Relaxed point defects in Be3SeS2 (Cc)

Each is one defect in a periodic cell, named by the atoms that it adds and removes. Nearby atoms may have rearranged, and its site needn't be the most stable one. Unless it was free, the lattice is the bulk crystal's, which may come from another functional.

One interstitial H atom (Be30HS20Se10, charge +1), loosely relaxed in r2SCAN:
61
Lattice="8.1047 0 -5.7348 0 -10.5341 0 -7.0993 -5.2671 -5.7321" pbc="T T T"
Be 0.997 -11.504 -11.405
S 0.039 -13.214 -10.721
Se 0.048 -9.653 -10.719
S 0.051 -6.159 -10.734
Be 0.041 -13.251 -8.595
Be -2.953 -7.963 -8.62
Be 3.141 -7.972 -8.61
Be -0.017 -6.158 -8.608
Be -2.954 -14.894 -8.548
Be 0.04 -9.604 -8.516
Be 3.139 -4.344 -8.532
Se -0.981 -11.445 -7.863
Be 2.956 -11.418 -7.938
Se 5.109 -11.444 -7.863
S -0.97 -7.887 -7.867
S 5.114 -7.888 -7.868
Se -4.016 -6.176 -7.867
Se 2.078 -6.176 -7.877
S -0.97 -4.417 -7.87
S 5.115 -4.413 -7.867
S 2.042 -13.194 -7.818
S 2.039 -9.638 -7.817
Be -3.91 -13.207 -5.857
Be -4.012 -9.583 -5.85
Be -0.936 -11.503 -5.663
Be 1.983 -9.651 -5.676
Be 8.086 -9.677 -5.745
Be -7.015 -7.847 -5.742
Be -0.937 -7.837 -5.74
Be 5.144 -7.847 -5.739
Be -3.977 -6.229 -5.663
Be 2.11 -6.234 -5.667
Be -1.036 -4.421 -5.746
Be 5.049 -4.411 -5.739
Be 2.088 -2.608 -5.67
Be 5.161 -0.969 -5.623
S -4.972 -11.428 -5.324
S -1.979 -13.213 -5.012
S 1.053 -11.426 -4.987
Se -1.978 -9.657 -5.007
Se 4.104 -9.663 -5.011
S -5.019 -7.947 -5.007
S 1.046 -7.924 -4.99
S -1.987 -6.158 -5
S 4.105 -6.158 -5.017
Se -5.02 -4.377 -5.005
Se 1.048 -4.409 -4.991
S 4.105 -2.672 -5.006
H -4.571 -11.438 -4.023
Be 0.986 -11.424 -2.862
Be 1.084 -7.994 -2.876
Be -2.05 -6.156 -2.881
Be 4.039 -6.158 -2.904
Be -1.953 -2.75 -2.882
Be -1.954 -9.571 -2.803
Be 1.083 -4.325 -2.799
S 3.1 -7.918 -2.204
S 3.099 -4.387 -2.198
S 0.032 -9.677 -2.135
Se 0.05 -6.176 -2.131
S 0.032 -2.625 -2.136

One interstitial H atom (Be30HS20Se10, charge -1), loosely relaxed in r2SCAN:
61
Lattice="8.1047 0 -5.7348 0 -10.5341 0 -7.0993 -5.2671 -5.7321" pbc="T T T"
S 0.069 -13.197 -10.74
Se 0.066 -9.668 -10.745
S 0.075 -6.16 -10.742
Be 0.097 -13.243 -8.62
Be 3.041 -11.418 -8.609
Be 3.14 -8.002 -8.6
Be -2.966 -7.949 -8.584
Be 0.001 -6.157 -8.609
Be -2.967 -14.909 -8.506
Be 0.098 -9.609 -8.546
Be 3.116 -4.292 -8.525
S -3.981 -13.162 -7.874
S 2.075 -13.132 -7.854
Se -0.952 -11.442 -7.872
Se 5.143 -11.449 -7.871
S -3.986 -9.677 -7.872
S 2.077 -9.691 -7.857
S -0.938 -7.906 -7.896
Se 2.08 -6.172 -7.859
S -0.939 -4.396 -7.895
S 5.103 -4.354 -7.85
S 5.118 -7.975 -7.827
Se -3.99 -6.18 -7.796
Be -6.993 -7.861 -5.75
Be -0.857 -7.864 -5.776
Be -0.958 -4.385 -5.778
Be -3.947 -13.097 -5.75
Be -6.981 -11.5 -5.714
Be -0.908 -11.498 -5.66
Be 5.178 -11.501 -5.662
Be -4.05 -9.687 -5.749
Be 2.042 -9.689 -5.733
Be 5.177 -7.862 -5.728
Be 2.128 -6.233 -5.663
Be 5.068 -4.402 -5.741
Be 2.143 -2.563 -5.727
Be -3.893 -6.23 -5.142
S -1.798 -6.153 -5.112
S -1.947 -13.21 -5.007
S -4.993 -11.423 -5.002
S 1.082 -11.424 -4.992
Se 4.131 -9.67 -4.986
Se -1.946 -9.65 -5.005
S -5.031 -8.012 -4.991
S 1.113 -7.955 -5
S 4.126 -6.16 -5.007
Se 1.118 -4.372 -4.999
Se -5.029 -4.316 -4.998
S 4.132 -2.665 -4.991
H -3.823 -6.208 -3.69
Be -2.506 -6.174 -3.109
Be 1.066 -11.428 -2.854
Be 1.107 -7.953 -2.852
Be 4.051 -6.156 -2.877
Be -1.914 -2.722 -2.869
Be -1.908 -9.614 -2.791
Be 1.102 -4.373 -2.777
Se 0.032 -6.181 -2.152
S 0.081 -9.68 -2.14
S 0.077 -2.631 -2.14
Be 0.002 -9.664 -0.022

One interstitial H atom (Be60HS40Se20, atomic moments summing to 0.6 μB), relaxed in r2SCAN:
121
Lattice="4.0585 -10.5341 5.7327 4.0585 10.5341 5.7327 -11.1454 -5.2671 5.7353" pbc="T T T"
Be -0.915 -4.317 2.95
Be -3.953 -2.703 2.869
Be -1.019 -0.874 2.87
Be 2.025 4.397 2.871
S 1.075 -4.397 3.617
S -1.963 -2.609 3.614
Se 1.072 -0.892 3.617
S -1.963 0.876 3.615
S 1.072 2.667 3.62
Be 4.036 -9.656 5.729
Be 1.112 -7.828 5.74
Be -5.044 -4.376 5.721
Be 1.014 -4.394 5.738
Be -1.919 -2.56 5.739
Be -7.998 -2.543 5.733
Be -2.026 0.876 5.739
Be 4.057 0.879 5.746
Be 1.113 2.707 5.743
Be 1.011 6.141 5.736
Be -1.923 -6.219 5.816
Be 1.116 -0.951 5.818
Be -4.963 -0.948 5.815
Be -1.93 4.316 5.818
Be -7.995 -6.223 5.881
S -5.949 -6.142 6.447
Se 0.071 -9.642 6.481
S -2.962 -7.929 6.483
S 3.102 -7.921 6.483
S 0.067 -6.141 6.484
Se -2.962 -4.369 6.483
Se 3.108 -4.376 6.483
Se -9.073 -4.337 6.475
S -6.01 -2.655 6.48
S 0.07 -2.656 6.482
S -2.971 -0.873 6.481
S 3.11 -0.875 6.48
Se 0.07 0.893 6.48
S -2.974 2.61 6.485
S 3.106 2.612 6.485
S 0.064 4.393 6.481
Se 3.104 6.158 6.481
S 3.107 9.659 6.478
H -7.923 -6.085 7.698
Be -3.036 -11.407 8.602
Be -9.02 -7.98 8.607
Be -2.939 -7.967 8.609
Be 3.141 -7.968 8.609
Be -6.119 -6.141 8.581
Be 0 -6.141 8.607
Be -5.971 -2.693 8.608
Be 0.105 -2.705 8.607
Be -3.036 -0.875 8.603
Be 3.044 -0.875 8.603
Be -2.94 2.568 8.612
Be 3.144 2.563 8.608
Be 0.004 4.392 8.602
Be 6.083 4.39 8.604
Be -5.973 -9.591 8.683
Be 0.103 -9.581 8.683
Be -9.024 -4.302 8.691
Be -2.941 -4.32 8.686
Be 3.142 -4.317 8.684
Be 0.105 0.949 8.679
Be -5.978 0.954 8.682
Be -2.942 6.213 8.687
S -3.983 -13.142 9.346
Se -7.025 -11.432 9.348
Se -0.942 -11.427 9.345
S -3.982 -9.659 9.347
S -0.945 -7.877 9.349
Se -3.995 -6.161 9.345
Se 2.094 -6.16 9.349
S -0.945 -4.392 9.349
S 5.136 -4.39 9.347
S -3.983 -2.609 9.348
S 2.097 -2.61 9.348
Se -7.025 -0.888 9.348
Se -0.942 -0.895 9.346
Se 5.139 -0.894 9.345
S -3.984 0.873 9.345
S 2.098 0.873 9.347
S -7.027 2.659 9.347
S -0.942 2.653 9.34
S 5.136 2.656 9.349
Se 2.096 4.373 9.348
S -0.942 6.145 9.339
S -7.024 -7.896 9.359
S -7.024 -4.369 9.361
Se -3.984 4.374 9.373
Be -4.048 -9.655 11.47
Be -6.987 -7.834 11.481
Be -0.907 -7.827 11.474
Be -3.948 -6.219 11.545
Be -1.008 -4.396 11.472
Be -3.947 -2.567 11.474
Be 2.133 -2.564 11.473
Be -0.906 -0.955 11.548
Be 5.173 -0.953 11.546
Be -4.047 0.86 11.464
Be 2.038 0.871 11.469
Be -6.998 2.699 11.468
Be -0.882 2.687 11.457
Be -6.99 -11.485 11.55
Be -6.99 -0.952 11.551
S -4.996 -11.401 12.216
Se -1.953 -9.638 12.213
S -4.995 -7.923 12.216
S -1.956 -6.142 12.218
Se -4.994 -4.375 12.216
Se 1.085 -4.373 12.216
S -1.954 -2.66 12.215
S 4.126 -2.657 12.212
S -4.996 -0.881 12.216
S 1.087 -0.875 12.213
Se -1.951 0.892 12.211
S -5.012 2.578 12.207
Be -4.959 -7.971 14.339
Be -2.013 -6.142 14.343
Be -1.919 -2.706 14.34
Be -4.961 -4.316 14.415
S -2.969 -4.394 15.08
